Relaxed crystal structures

MgIr2Be2 (P4/mbm), relaxed in r2SCAN:
{"group": "P4/mbm", "cell": {"a": 6.358, "c": 2.905}, "sites": [["Mg", "2a", 0, 0, 0], ["Ir", "4h", 0.1638, 0.6638, 0.5], ["Be", "4g", 0.3755, 0.8755, 0]]}

LaIrGeSi2 (I4mm), relaxed in r2SCAN:
{"group": "I4mm", "cell": {"a": 4.326, "c": 10.031}, "sites": [["La", "2a", 0, 0, 0], ["Ir", "2a", 0, 0, 0.3363], ["Ge", "2a", 0, 0, 0.5823], ["Si", "4b", 0, 0.5, 0.2375]]}

Sr2Ir2Zn (Immm), relaxed in r2SCAN:
{"group": "Immm", "cell": {"a": 4.42, "b": 5.356, "c": 9.619}, "sites": [["Sr", "4i", 0, 0, 0.3052], ["Ir", "4g", 0, 0.2609, 0], ["Zn", "2b", 0, 0.5, 0.5]]}
